Relaxed surfaces of MgZnTeS (R3m)

Miller indices refer to the conventional cell with roughly a = 4.2 Å, c = 20.5 Å. A slab's termination, or an adsorbate's site, needn't be the most stable one. Unless it was free, the lattice is the bulk crystal's, which may come from another functional.

A (01-18) slab (7 Mg, 7 S, 7 Te and 7 Zn atoms), relaxed in r2SCAN+rVV10 with the first 12 atoms held:
28
Lattice="4.1707 0 0 0 11.7706 0 0 0 27.1073" pbc="T T F"
Zn 0 11.474 11.312
Te 2.085 1.251 11.422
S 2.085 7.175 11.476
Mg 0 5.82 11.643
Zn 2.085 8.518 13.388
Te 0 10.066 13.498
S 0 4.219 13.552
Mg 2.085 2.865 13.719
Zn 0 5.562 15.465
S 2.085 1.263 15.628
Te 2.085 7.111 15.574
Mg 0 11.68 15.795
Te 2.085 7.487 6.97
S 2.085 1.147 7.374
Zn 0 6.203 7.673
Mg 0 0.12 7.913
Zn 2.085 2.628 9.122
Te 0 4.222 9.305
Mg 2.085 8.703 9.486
S 0 10.039 9.49
Zn 2.085 2.486 17.658
Te 0 4.076 17.658
S 0 10.115 17.682
Mg 2.085 8.793 17.849
Mg 0 6.264 19.339
Zn 0 11.743 19.266
S 2.085 7.339 19.761
Te 2.085 1.22 19.996

A (11-20) slab (7 Mg, 7 S, 7 Te and 7 Zn atoms), relaxed in r2SCAN+rVV10:
28
Lattice="7.1815 0 0 -2.4221 6.8056 0 0 0 26.832" pbc="T T F"
Te 2.015 5.902 6.774
S -0.209 2.465 7.296
Zn 1.763 3.496 7.559
Mg 6.8 0.127 7.738
Zn 0.907 6.599 9.05
Te 3.409 2.412 9.2
Mg -1.166 3.39 9.309
S -1.318 5.861 9.339
Zn 2.105 3.239 11.316
Te 2.207 5.854 11.254
S -0.102 2.462 11.367
Mg -2.315 6.795 11.401
Te 3.428 2.45 13.416
Mg -1.11 3.385 13.416
S -1.268 5.859 13.416
Zn 0.943 6.648 13.416
Mg -2.315 6.795 15.431
S -0.102 2.462 15.465
Zn 2.105 3.239 15.516
Te 2.207 5.854 15.578
Mg -1.166 3.39 17.523
S -1.318 5.861 17.493
Te 3.409 2.412 17.632
Zn 0.907 6.599 17.782
Mg 6.8 0.127 19.094
Zn 1.763 3.496 19.273
S -0.209 2.465 19.536
Te 2.015 5.902 20.058
